Relaxed crystal structures

CoGa4N5 (P3m1), relaxed in PBEsol:
{"group": "P3m1", "cell": {"a": 3.151, "c": 50.777}, "sites": [["Co", "1b", "1/3", "2/3", 0], ["N", "1b", "1/3", "2/3", 0.0347], ["Co", "1c", "2/3", "1/3", 0.0428], ["N", "1c", "2/3", "1/3", 0.0782], ["Co", "1a", 0, 0, 0.0892], ["N", "1a", 0, 0, 0.1242], ["Co", "1b", "1/3", "2/3", 0.1305], ["N", "1b", "1/3", "2/3", 0.168], ["Ga", "1c", "2/3", "1/3", 0.1803], ["N", "1c", "2/3", "1/3", 0.2189], ["Ga", "1a", 0, 0, 0.2318], ["N", "1a", 0, 0, 0.2702], ["Ga", "1c", "2/3", "1/3", 0.2831], ["N", "1c", "2/3", "1/3", 0.3215], ["Ga", "1a", 0, 0, 0.3344], ["N", "1a", 0, 0, 0.3728], ["Ga", "1c", "2/3", "1/3", 0.3856], ["N", "1c", "2/3", "1/3", 0.4241], ["Ga", "1a", 0, 0, 0.4369], ["N", "1a", 0, 0, 0.4754], ["Ga", "1c", "2/3", "1/3", 0.4882], ["N", "1c", "2/3", "1/3", 0.5267], ["Ga", "1a", 0, 0, 0.5395], ["N", "1a", 0, 0, 0.578], ["Ga", "1c", "2/3", "1/3", 0.5908], ["N", "1c", "2/3", "1/3", 0.6293], ["Ga", "1a", 0, 0, 0.6421], ["N", "1a", 0, 0, 0.6805], ["Ga", "1c", "2/3", "1/3", 0.6934], ["N", "1c", "2/3", "1/3", 0.7318], ["Ga", "1a", 0, 0, 0.7447], ["N", "1a", 0, 0, 0.7831], ["Ga", "1c", "2/3", "1/3", 0.796], ["N", "1c", "2/3", "1/3", 0.8344], ["Ga", "1a", 0, 0, 0.8473], ["N", "1a", 0, 0, 0.8857], ["Ga", "1c", "2/3", "1/3", 0.8986], ["N", "1c", "2/3", "1/3", 0.937], ["Ga", "1a", 0, 0, 0.9499], ["N", "1a", 0, 0, 0.9885]]}
